Relaxed structures from a DFT study of these cases:
- H2 adsorbed on a full inhibitor layer of benzaldehyde (bound by benzaldehyde → C7H5O* + ½ H2; 2.0 per nm²) on bare Mo(110)
- the reaction C7H5O* + H2 → benzaldehyde + H* at a full inhibitor layer of benzaldehyde (bound by benzaldehyde → C7H5O* + ½ H2; 2.0 per nm²) on bare Mo(110)

They can include metastable forms and reference structures, such as a clean host or a free molecule. Learned potentials proposed many of the starting structures, and made any amorphous part.

A slab (C21H17Mo88O3), relaxed in r2SCAN+rVV10 with the first 44 atoms held:
129
Lattice="12.9631 0 0 -6.1003 11.8623 0 0 0 25" pbc="T T F"
Mo 6.482 0 6
Mo 9.15 0.539 6
Mo 11.819 1.078 6
Mo 1.525 1.618 6
Mo 4.194 2.157 6
Mo 6.863 2.696 6
Mo 9.532 3.235 6
Mo -0.762 3.774 6
Mo 1.906 4.314 6
Mo 4.575 4.853 6
Mo 7.244 5.392 6
Mo -3.05 5.931 6
Mo -0.381 6.47 6
Mo 2.288 7.01 6
Mo 4.957 7.549 6
Mo 7.625 8.088 6
Mo -2.669 8.627 6
Mo 0 9.166 6
Mo 2.669 9.706 6
Mo 5.338 10.245 6
Mo -4.957 10.784 6
Mo -2.288 11.323 6
Mo 0 0 8.223
Mo 2.669 0.539 8.223
Mo 5.338 1.078 8.223
Mo 8.007 1.618 8.223
Mo 10.676 2.157 8.223
Mo 0.381 2.696 8.223
Mo 3.05 3.235 8.223
Mo 5.719 3.774 8.223
Mo 8.388 4.314 8.223
Mo -1.906 4.853 8.223
Mo 0.763 5.392 8.223
Mo 3.431 5.931 8.223
Mo 6.1 6.47 8.223
Mo 8.769 7.01 8.223
Mo -1.525 7.549 8.223
Mo 1.144 8.088 8.223
Mo 3.813 8.627 8.223
Mo 6.482 9.166 8.223
Mo -3.813 9.706 8.223
Mo -1.144 10.245 8.223
Mo 1.525 10.784 8.223
Mo 4.194 11.323 8.223
Mo 9.149 0.534 10.449
Mo 11.814 1.066 10.403
Mo 9.543 3.232 10.446
Mo -0.755 3.778 10.444
Mo 1.874 4.341 10.399
Mo 7.265 5.372 10.389
Mo 5.351 10.197 10.43
Mo -4.947 10.76 10.421
Mo 1.513 1.625 10.455
Mo 4.178 2.155 10.475
Mo 6.852 2.718 10.466
Mo 4.575 4.86 10.46
Mo 9.895 5.916 10.454
Mo -0.399 6.488 10.494
Mo 2.283 7.026 10.451
Mo 4.954 7.539 10.486
Mo 7.638 8.067 10.473
Mo -2.645 8.631 10.473
Mo 0.012 9.182 10.46
Mo 2.655 9.704 10.474
Mo -2.277 11.327 10.45
Mo 0.392 11.859 10.484
Mo 8.029 1.628 12.642
Mo 10.708 2.191 12.564
Mo 0.412 2.714 12.565
Mo 3.03 3.203 12.633
Mo 5.767 3.881 12.606
Mo 0.736 5.377 12.649
Mo 3.376 5.805 12.64
Mo 8.756 7.026 12.575
Mo -1.55 7.532 12.551
Mo 6.531 9.221 12.648
Mo 1.516 10.79 12.631
Mo 4.195 11.368 12.593
Mo 6.784 11.858 12.578
Mo 2.553 0.463 12.656
Mo 5.281 1.156 12.684
Mo 8.355 4.316 12.726
Mo 6.106 6.475 12.667
Mo 3.845 8.647 12.71
Mo -3.815 9.688 12.655
Mo -1.109 10.294 12.73
Mo -1.914 4.845 12.754
Mo 1.179 8.098 12.751
C 9.507 0.715 14.209
C 4.14 2.308 14.245
O 8.184 0.247 14.277
O 5.451 2.69 14.337
C 5.122 7.57 14.251
H -0.093 0.505 14.375
O 5.356 8.916 14.367
H 6.438 11.56 14.4
C 3.957 0.932 14.694
C 9.599 2.091 14.695
C 3.775 7.235 14.696
C 5.094 0.028 14.809
C 10.866 2.783 14.786
C 8.359 2.867 14.767
C 2.017 5.509 14.802
C 3.406 5.847 14.845
C 0.998 6.54 14.797
C 2.764 8.274 14.843
C -2.553 9.958 14.824
C -3.679 10.862 14.825
C 2.618 0.421 14.86
C -2.073 4.235 14.962
C 8.399 4.286 14.971
C 9.661 4.958 14.956
C 1.383 7.92 14.978
C -1.221 10.482 14.964
H 6.048 0.42 15.144
H 7.455 2.365 15.084
H 1.744 4.518 15.148
H 11.702 2.218 15.182
H 0.015 6.276 15.169
H -2.724 8.949 15.181
H 3.073 9.249 15.205
H -4.627 10.48 15.187
H 1.879 1.069 15.31
H 4.126 5.152 15.256
H 9.673 5.995 15.276
H 7.538 4.792 15.387
H -1.227 4.669 15.483
H -0.484 9.901 15.498
H 0.733 8.561 15.555

A slab (C21H17Mo88O3), relaxed in r2SCAN+rVV10 with the first 44 atoms held:
129
Lattice="12.9631 0 0 -6.1003 11.8623 0 0 0 25" pbc="T T F"
Mo 6.482 0 6
Mo 9.15 0.539 6
Mo 11.819 1.078 6
Mo 1.525 1.618 6
Mo 4.194 2.157 6
Mo 6.863 2.696 6
Mo 9.532 3.235 6
Mo -0.762 3.774 6
Mo 1.906 4.314 6
Mo 4.575 4.853 6
Mo 7.244 5.392 6
Mo -3.05 5.931 6
Mo -0.381 6.47 6
Mo 2.288 7.01 6
Mo 4.957 7.549 6
Mo 7.625 8.088 6
Mo -2.669 8.627 6
Mo 0 9.166 6
Mo 2.669 9.706 6
Mo 5.338 10.245 6
Mo -4.957 10.784 6
Mo -2.288 11.323 6
Mo 0 0 8.223
Mo 2.669 0.539 8.223
Mo 5.338 1.078 8.223
Mo 8.007 1.618 8.223
Mo 10.676 2.157 8.223
Mo 0.381 2.696 8.223
Mo 3.05 3.235 8.223
Mo 5.719 3.774 8.223
Mo 8.388 4.314 8.223
Mo -1.906 4.853 8.223
Mo 0.763 5.392 8.223
Mo 3.431 5.931 8.223
Mo 6.1 6.47 8.223
Mo 8.769 7.01 8.223
Mo -1.525 7.549 8.223
Mo 1.144 8.088 8.223
Mo 3.813 8.627 8.223
Mo 6.482 9.166 8.223
Mo -3.813 9.706 8.223
Mo -1.144 10.245 8.223
Mo 1.525 10.784 8.223
Mo 4.194 11.323 8.223
Mo 1.53 1.636 10.448
Mo 9.531 3.239 10.449
Mo -0.755 3.786 10.432
Mo 1.887 4.361 10.407
Mo 4.57 4.846 10.449
Mo 7.245 5.392 10.447
Mo 9.902 5.921 10.449
Mo 2.274 7.009 10.42
Mo 4.983 7.526 10.449
Mo 7.654 8.079 10.435
Mo 0 9.187 10.436
Mo 5.353 10.21 10.442
Mo -2.284 11.327 10.439
Mo 9.154 0.557 10.479
Mo 11.802 1.052 10.492
Mo 4.19 2.156 10.471
Mo 6.846 2.718 10.489
Mo -0.396 6.492 10.465
Mo -2.645 8.636 10.452
Mo 2.665 9.733 10.469
Mo -4.969 10.75 10.457
Mo 0.391 11.855 10.487
Mo 3.811 8.616 12.546
Mo 12.876 0.095 12.628
Mo 2.576 0.454 12.624
Mo 10.729 2.278 12.613
Mo 0.491 2.742 12.582
Mo 5.768 3.846 12.627
Mo 0.765 5.348 12.598
Mo 6.107 6.474 12.566
Mo 8.775 7.032 12.553
Mo -1.536 7.521 12.559
Mo -3.82 9.67 12.643
Mo 1.479 10.726 12.63
Mo 5.272 1.137 12.673
Mo 8.111 1.536 12.653
Mo 3.038 3.237 12.656
Mo 8.357 4.316 12.723
Mo -1.895 4.911 12.662
Mo 3.427 5.895 12.684
Mo 1.135 8.08 12.663
Mo -1.146 10.261 12.71
Mo 6.514 9.164 12.755
Mo 4.307 11.215 12.965
H 0.253 1.421 13.878
H 5.664 11.71 14.085
C 4.113 2.272 14.242
O 7.879 0.138 14.348
C 9.195 0.496 14.289
O 5.429 2.64 14.335
C 4.736 9.576 14.375
C 1.874 6.379 14.636
C 3.915 0.895 14.687
C 9.406 1.879 14.695
C 3.786 8.526 14.725
C 2.358 8.805 14.744
O 6.034 9.288 14.677
C 2.577 0.399 14.842
C 10.745 2.382 14.843
C 8.278 2.791 14.811
C 9.828 4.707 14.845
C 4.209 7.134 14.771
C 1.407 7.746 14.846
C -2.63 9.929 14.808
C -3.745 10.848 14.812
C -1.064 11.84 14.807
C 10.941 3.798 14.854
H 1.161 5.589 14.922
C 3.272 6.071 14.895
C 8.488 4.192 14.973
H 5.25 6.953 15.047
C -1.287 10.435 14.954
H 5.993 0.364 15.132
H 7.32 2.393 15.115
H 2.072 9.793 15.093
H -4.714 10.486 15.145
H 1.82 1.065 15.23
H 11.507 1.719 15.228
H -1.06 4.164 15.195
H 10 5.722 15.186
H -2.816 8.919 15.157
H 3.554 5.127 15.344
H 0.471 7.909 15.368
H 7.732 4.795 15.457
H -0.548 9.835 15.471

A slab (C21H15Mo88O3), relaxed in r2SCAN+rVV10 with the first 44 atoms held:
127
Lattice="12.9631 0 0 -6.1003 11.8623 0 0 0 25" pbc="T T F"
Mo 6.482 0 6
Mo 9.15 0.539 6
Mo 11.819 1.078 6
Mo 1.525 1.618 6
Mo 4.194 2.157 6
Mo 6.863 2.696 6
Mo 9.532 3.235 6
Mo -0.762 3.774 6
Mo 1.906 4.314 6
Mo 4.575 4.853 6
Mo 7.244 5.392 6
Mo -3.05 5.931 6
Mo -0.381 6.47 6
Mo 2.288 7.01 6
Mo 4.957 7.549 6
Mo 7.625 8.088 6
Mo -2.669 8.627 6
Mo 0 9.166 6
Mo 2.669 9.706 6
Mo 5.338 10.245 6
Mo -4.957 10.784 6
Mo -2.288 11.323 6
Mo 0 0 8.223
Mo 2.669 0.539 8.223
Mo 5.338 1.078 8.223
Mo 8.007 1.618 8.223
Mo 10.676 2.157 8.223
Mo 0.381 2.696 8.223
Mo 3.05 3.235 8.223
Mo 5.719 3.774 8.223
Mo 8.388 4.314 8.223
Mo -1.906 4.853 8.223
Mo 0.763 5.392 8.223
Mo 3.431 5.931 8.223
Mo 6.1 6.47 8.223
Mo 8.769 7.01 8.223
Mo -1.525 7.549 8.223
Mo 1.144 8.088 8.223
Mo 3.813 8.627 8.223
Mo 6.482 9.166 8.223
Mo -3.813 9.706 8.223
Mo -1.144 10.245 8.223
Mo 1.525 10.784 8.223
Mo 4.194 11.323 8.223
Mo -0.758 3.767 10.445
Mo 1.877 4.358 10.426
Mo 4.558 4.847 10.448
Mo 7.244 5.398 10.44
Mo 2.277 7.012 10.422
Mo 4.987 7.524 10.448
Mo 7.666 8.078 10.443
Mo 0.013 9.194 10.443
Mo 5.349 10.194 10.431
Mo -2.274 11.328 10.44
Mo 6.492 0.001 10.478
Mo 9.145 0.556 10.455
Mo 11.805 1.032 10.456
Mo 1.522 1.64 10.456
Mo 4.179 2.162 10.475
Mo 6.845 2.728 10.464
Mo 9.546 3.237 10.45
Mo 9.9 5.916 10.459
Mo -0.402 6.479 10.491
Mo -2.635 8.637 10.463
Mo 2.673 9.74 10.478
Mo -4.963 10.753 10.458
Mo 6.82 11.848 12.538
Mo 2.562 0.487 12.645
Mo 8.007 1.665 12.604
Mo 10.693 2.181 12.58
Mo 0.413 2.727 12.575
Mo 5.739 3.862 12.614
Mo 0.766 5.364 12.609
Mo 6.105 6.477 12.556
Mo 8.8 7.024 12.567
Mo -1.511 7.529 12.562
Mo 3.844 8.609 12.555
Mo -3.795 9.683 12.649
Mo 1.559 10.806 12.623
Mo 5.289 1.142 12.68
Mo 3.028 3.247 12.664
Mo 8.356 4.316 12.726
Mo 3.414 5.918 12.698
Mo 1.146 8.093 12.664
Mo -1.111 10.294 12.718
Mo -1.886 4.868 12.761
Mo 6.529 9.156 12.756
Mo 4.384 11.265 12.883
O 8.265 0.33 14.215
C 9.593 0.826 14.22
C 4.136 2.303 14.251
O 5.453 2.668 14.343
C 4.77 9.683 14.353
C 3.935 0.926 14.693
C 9.665 2.185 14.716
C 1.884 6.47 14.656
C 3.811 8.631 14.716
C 2.378 8.903 14.704
O 6.069 9.404 14.682
C 5.065 0.012 14.81
C 2.586 0.427 14.848
C 8.4 2.94 14.753
C 10.907 2.904 14.815
C 4.224 7.234 14.761
C 1.425 7.843 14.843
C -2.597 9.958 14.807
C -3.721 10.868 14.804
C 9.652 5.054 14.934
C 3.285 6.166 14.899
C -2.06 4.358 14.969
C 8.407 4.352 14.974
H 1.173 5.689 14.963
H 5.266 7.048 15.03
H 2.086 9.898 15.037
C -1.254 10.465 14.955
H 6.02 0.404 15.145
H 7.511 2.411 15.075
H -1.187 2.357 15.169
H 9.642 6.097 15.238
H -2.778 8.949 15.162
H -4.68 10.493 15.151
H 1.849 1.074 15.302
H 7.538 4.839 15.396
H 3.573 5.233 15.366
H 0.496 8.019 15.372
H -1.228 4.83 15.479
H -0.521 9.87 15.484

A slab (C14H11Mo88O2), relaxed in r2SCAN+rVV10 with the first 44 atoms held:
115
Lattice="12.9631 0 0 -6.1003 11.8623 0 0 0 25" pbc="T T F"
Mo 6.482 0 6
Mo 9.15 0.539 6
Mo 11.819 1.078 6
Mo 1.525 1.618 6
Mo 4.194 2.157 6
Mo 6.863 2.696 6
Mo 9.532 3.235 6
Mo -0.762 3.774 6
Mo 1.906 4.314 6
Mo 4.575 4.853 6
Mo 7.244 5.392 6
Mo -3.05 5.931 6
Mo -0.381 6.47 6
Mo 2.288 7.01 6
Mo 4.957 7.549 6
Mo 7.625 8.088 6
Mo -2.669 8.627 6
Mo 0 9.166 6
Mo 2.669 9.706 6
Mo 5.338 10.245 6
Mo -4.957 10.784 6
Mo -2.288 11.323 6
Mo 0 0 8.223
Mo 2.669 0.539 8.223
Mo 5.338 1.078 8.223
Mo 8.007 1.618 8.223
Mo 10.676 2.157 8.223
Mo 0.381 2.696 8.223
Mo 3.05 3.235 8.223
Mo 5.719 3.774 8.223
Mo 8.388 4.314 8.223
Mo -1.906 4.853 8.223
Mo 0.763 5.392 8.223
Mo 3.431 5.931 8.223
Mo 6.1 6.47 8.223
Mo 8.769 7.01 8.223
Mo -1.525 7.549 8.223
Mo 1.144 8.088 8.223
Mo 3.813 8.627 8.223
Mo 6.482 9.166 8.223
Mo -3.813 9.706 8.223
Mo -1.144 10.245 8.223
Mo 1.525 10.784 8.223
Mo 4.194 11.323 8.223
Mo 9.139 0.572 10.448
Mo 1.895 4.352 10.431
Mo 7.249 5.393 10.447
Mo -3.047 5.924 10.444
Mo 2.287 7.004 10.423
Mo 4.982 7.526 10.447
Mo 7.646 8.085 10.423
Mo -0.004 9.18 10.44
Mo -2.282 11.327 10.44
Mo 11.806 1.066 10.474
Mo 1.527 1.634 10.456
Mo 4.189 2.158 10.487
Mo 6.852 2.7 10.482
Mo 9.535 3.246 10.452
Mo -0.747 3.774 10.456
Mo 4.577 4.836 10.46
Mo -0.389 6.485 10.473
Mo -2.65 8.638 10.468
Mo 2.649 9.728 10.454
Mo 5.322 10.228 10.463
Mo -4.973 10.757 10.455
Mo 0.375 11.847 10.47
Mo 12.904 0.022 12.577
Mo 2.567 0.479 12.631
Mo 8.094 1.6 12.573
Mo 10.697 2.172 12.618
Mo 0.429 2.747 12.611
Mo 8.417 4.312 12.584
Mo -1.887 4.861 12.612
Mo 0.763 5.359 12.616
Mo 6.121 6.48 12.561
Mo 8.774 6.994 12.576
Mo -1.546 7.496 12.572
Mo 1.114 8.07 12.649
Mo 3.815 8.621 12.55
Mo -3.83 9.677 12.637
Mo 1.573 10.781 12.583
Mo 5.344 1.083 12.695
Mo 3.061 3.241 12.678
Mo 5.826 3.834 12.662
Mo 3.422 5.917 12.721
Mo -1.151 10.263 12.723
Mo 4.189 11.286 12.733
Mo 6.494 9.2 12.753
H -0.662 1.583 13.725
C 4.218 2.294 14.24
C 4.65 9.822 14.303
O 5.547 2.611 14.351
C 2.301 8.969 14.624
O 5.97 9.62 14.628
C 3.961 0.924 14.68
C 1.864 6.527 14.676
C 3.742 8.737 14.698
C 2.598 0.472 14.833
C 4.187 7.351 14.782
C 1.37 7.892 14.822
C -2.665 9.973 14.795
C -3.758 10.924 14.791
C -1.041 11.836 14.823
C 3.272 6.261 14.914
H 1.989 9.983 14.915
H 1.169 5.741 15.003
C -1.309 10.435 14.961
H 5.229 7.191 15.063
H -2.883 8.97 15.147
H -4.73 10.584 15.139
H 6.011 0.344 15.188
H 1.869 1.149 15.258
H 3.581 5.344 15.402
H 0.445 8.058 15.359
H -0.607 9.816 15.504

A slab (C14H11Mo88O2), relaxed in r2SCAN+rVV10 with the first 44 atoms held:
115
Lattice="12.9631 0 0 -6.1003 11.8623 0 0 0 25" pbc="T T F"
Mo 6.482 0 6
Mo 9.15 0.539 6
Mo 11.819 1.078 6
Mo 1.525 1.618 6
Mo 4.194 2.157 6
Mo 6.863 2.696 6
Mo 9.532 3.235 6
Mo -0.762 3.774 6
Mo 1.906 4.314 6
Mo 4.575 4.853 6
Mo 7.244 5.392 6
Mo -3.05 5.931 6
Mo -0.381 6.47 6
Mo 2.288 7.01 6
Mo 4.956 7.549 6
Mo 7.625 8.088 6
Mo -2.669 8.627 6
Mo 0 9.166 6
Mo 2.669 9.706 6
Mo 5.338 10.245 6
Mo -4.956 10.784 6
Mo -2.288 11.323 6
Mo 0 0 8.223
Mo 2.669 0.539 8.223
Mo 5.338 1.078 8.223
Mo 8.007 1.618 8.223
Mo 10.676 2.157 8.223
Mo 0.381 2.696 8.223
Mo 3.05 3.235 8.223
Mo 5.719 3.774 8.223
Mo 8.388 4.314 8.223
Mo -1.906 4.853 8.223
Mo 0.763 5.392 8.223
Mo 3.431 5.931 8.223
Mo 6.1 6.47 8.223
Mo 8.769 7.01 8.223
Mo -1.525 7.549 8.223
Mo 1.144 8.088 8.223
Mo 3.813 8.627 8.223
Mo 6.482 9.166 8.223
Mo -3.813 9.706 8.223
Mo -1.144 10.245 8.223
Mo 1.525 10.784 8.223
Mo 4.194 11.323 8.223
Mo 1.534 1.637 10.441
Mo -0.751 3.775 10.448
Mo 1.893 4.352 10.431
Mo 7.248 5.393 10.447
Mo 9.913 5.924 10.442
Mo 2.288 7.002 10.421
Mo 4.981 7.529 10.449
Mo 7.643 8.087 10.422
Mo -0.005 9.181 10.44
Mo -2.28 11.326 10.443
Mo 9.145 0.567 10.454
Mo 11.813 1.072 10.47
Mo 4.193 2.158 10.487
Mo 6.856 2.698 10.479
Mo 9.542 3.252 10.455
Mo 4.577 4.837 10.463
Mo -0.393 6.485 10.478
Mo -2.652 8.639 10.47
Mo 2.646 9.726 10.451
Mo 5.318 10.232 10.474
Mo -4.968 10.761 10.459
Mo 0.376 11.845 10.467
Mo -0.017 0.06 12.56
Mo 2.559 0.491 12.638
Mo 8.084 1.587 12.565
Mo 10.725 2.187 12.626
Mo 0.438 2.752 12.589
Mo 8.426 4.307 12.583
Mo -1.892 4.846 12.621
Mo 0.758 5.361 12.614
Mo 6.12 6.479 12.567
Mo 8.769 6.985 12.573
Mo -1.548 7.497 12.569
Mo 1.114 8.072 12.644
Mo 3.811 8.625 12.55
Mo -3.835 9.668 12.64
Mo 1.568 10.785 12.587
Mo 5.355 1.082 12.696
Mo 3.063 3.239 12.676
Mo 5.821 3.831 12.66
Mo 3.422 5.921 12.717
Mo -1.155 10.264 12.727
Mo 6.491 9.192 12.766
Mo 4.202 11.297 12.758
H 11.383 0.661 13.768
C 4.196 2.28 14.245
O 5.525 2.604 14.345
C 4.653 9.793 14.313
C 2.296 8.959 14.621
O 5.966 9.555 14.641
C 3.951 0.912 14.69
C 1.851 6.518 14.669
C 3.735 8.717 14.701
C 2.592 0.446 14.843
C 4.175 7.331 14.793
C 1.359 7.884 14.814
C -2.653 9.954 14.802
C -3.752 10.896 14.8
C -1.044 11.831 14.825
C 3.256 6.246 14.916
H 1.988 9.973 14.915
H 1.151 5.732 14.987
C -1.3 10.426 14.962
H 5.214 7.168 15.079
H -4.722 10.547 15.143
H 6.007 0.345 15.187
H -2.863 8.949 15.152
H 1.862 1.115 15.28
H 3.56 5.322 15.395
H 0.436 8.05 15.355
H -0.591 9.813 15.503
